Relaxed structures from a DFT study of the aqueous cleavage of the Si-Si bond of Si(OH)3-SiH3 (a cluster model of silicon) by OH⁻; 3 further explicit waters

They can include metastable forms and fragments. Learned potentials proposed many of the starting structures.

The reactants' complex (13 H, 7 O and 2 Si atoms, charge -1, singlet), relaxed in B3LYP-D4 in a continuum of water:
22
pbc="F F F"
O -0.231 -1.724 1.713
Si 0.432 -0.543 0.749
O -0.406 0.817 0.703
O 1.948 -0.388 1.415
Si 0.646 -1.378 -1.444
O 0.841 2.891 -0.278
O -2.905 -2.035 1.091
O -2.956 0.541 0.203
O 3.259 1.759 0.275
H -1.184 -1.912 1.533
H 0.316 2.098 0.072
H 2.49 0.347 1.037
H 1.414 -2.654 -1.543
H -0.687 -1.641 -2.064
H 1.336 -0.401 -2.338
H 0.632 2.941 -1.222
H -3.014 -2.641 0.343
H -3.024 -1.127 0.707
H -1.965 0.688 0.359
H -3.08 0.623 -0.754
H 3.699 1.502 -0.549
H 2.438 2.24 -0.01

The products' complex (13 H, 7 O and 2 Si atoms, charge -1, singlet), relaxed in B3LYP-D4 in a continuum of water:
22
pbc="F F F"
O -1.274 -0.062 0.299
Si -0.614 0.681 1.531
O 0.955 0.251 1.829
O -0.584 2.342 1.42
Si 1.46 0.847 -2.045
O -1.527 0.412 2.897
O -0.499 -2.372 -0.566
O -2.62 1.194 -1.575
O 1.646 -2.301 1.088
H 1.511 -2.959 1.786
H 1.217 -0.676 1.606
H -0.037 2.713 0.712
H 2.031 -0.268 -1.255
H 1.148 1.992 -1.155
H 2.45 1.282 -3.062
H -2.042 1.174 -2.351
H 0.225 0.398 -2.733
H -0.814 -1.455 -0.256
H -2.093 0.728 -0.855
H -0.251 -2.261 -1.495
H -1.184 0.778 3.726
H 0.893 -2.437 0.453

An intermediate (13 H, 7 O and 2 Si atoms, charge -1, singlet), relaxed in B3LYP-D4 in a continuum of water:
22
pbc="F F F"
O 0.099 -1.515 0.287
Si -0.746 -0.346 -0.617
O -1.018 -1.6 -1.868
O 0.134 0.655 -1.688
Si -3.073 0.02 -0.347
O 1.32 0.941 2.773
O 2.648 -0.924 1.164
O -0.403 0.788 0.722
O 2.822 0.974 -0.935
H 0.079 -2.38 -0.148
H 1.698 1.833 2.744
H 0.165 0.288 -2.584
H -3.912 -0.316 -1.54
H -3.603 -0.832 0.763
H -3.431 1.423 0.026
H 2.386 -0.277 1.854
H 2.874 0.318 -0.206
H 1.77 -1.221 0.823
H -0.702 1.688 0.528
H 0.671 0.911 2.015
H 1.882 0.923 -1.217
H -1.659 -1.351 -2.548

An intermediate (13 H, 7 O and 2 Si atoms, charge -1, singlet), relaxed in B3LYP-D4 in a continuum of water:
22
pbc="F F F"
O -1.757 2.965 -1.082
Si -1.008 1.676 -0.4
O -1.675 1.613 1.084
O 0.606 1.952 -0.41
Si 2.49 -0.605 0.694
O -0.9 -0.576 2.457
O 0.848 -0.835 -2.316
O -1.32 0.273 -1.202
O -1.938 -1.975 0.327
H -1.508 3.213 -1.985
H -1.402 0.847 1.659
H 1.199 1.171 -0.211
H 1.863 -0.704 2.086
H 2.846 -2.079 0.551
H 3.857 -0.108 1.142
H 0.071 -0.611 2.375
H 1.412 -0.677 -1.513
H 1.261 -0.299 -3.013
H -0.564 -0.119 -1.722
H -1.764 -1.216 -0.276
H -1.388 -2.696 -0.016
H -1.23 -1.208 1.772
